Crystal record: Mg2AgZn3 (R-3m)

This crystal was modelled from Mg2AuZn3 (R-3m; itself a constructed crystal) by replacing Au by Ag.

How was it computed?
We optimised the atoms and lattice with plane-wave r2SCAN, keeping the symmetry. For comparison we relaxed it with the hybrid HSE06, PBEsol and the machine-learned potential PET-OMat-S.

Computing times, on virtual CPUs of a shared AMD EPYC server
Method | k-points | One run
r2SCAN | 9×9×9 | 42 s on 1 CPU
PBEsol | 9×9×9 | 28 s on 1 CPU
HSE06 | 7×7×7 | 41 s on 4 CPUs
PET-OMat-S | n/a | under 1 s on 1 CPU
One run is the wall time to compute the 6-atom cell from scratch, at fixed geometry with those k-points, plus any analysis of its bands, orbitals and charges, which differs between methods.

HSE06 tends to make a metal's bands too wide and its moments too large, so a GGA is often nearer to measurement. The density of states is a broadened average over interpolated bands, and can be 20% or more from the value at the Fermi level itself.

Where are the atoms?
data_Mg2AgZn3
_symmetry_space_group_name_H-M 'R-3m'
_symmetry_Int_Tables_number 166
_cell_length_a 5.139
_cell_length_b 5.139
_cell_length_c 13.104
_cell_angle_alpha 90
_cell_angle_beta 90
_cell_angle_gamma 120
loop_
_atom_site_label
_atom_site_fract_x
_atom_site_fract_y
_atom_site_fract_z
Mg1 0 0 0.376
Zn1 0 0.5 0.5
Ag1 0 0 0

What is known of its stability?
At 0 K, r2SCAN finds no imaginary vibration at the zone centre.

What does the calculation predict?
Property | Method and value
Formation energy (eV/atom) | r2SCAN gives −0.166, HSE06 gives −0.172, PBEsol gives −0.175, PET-OMat-S gives −0.167
Volume per atom (Å³) | r2SCAN gives 16.65, HSE06 gives 17.22, PBEsol gives 16.44, PET-OMat-S gives 17.30
Bulk modulus (GPa) | HSE06 gives 71, PBEsol gives 81, PET-OMat-S gives 68
Density of states at E_F (states/eV per atom) | r2SCAN gives 0.25, HSE06 gives 0.22, PBEsol gives 0.27
Highest phonon at Γ (cm⁻¹) | r2SCAN gives 275, HSE06 gives 266, PBEsol gives 279, PET-OMat-S gives 264

It has no band gap in r2SCAN, and the states at the Fermi level are mainly Zn p and Mg p. It has none in HSE06 either.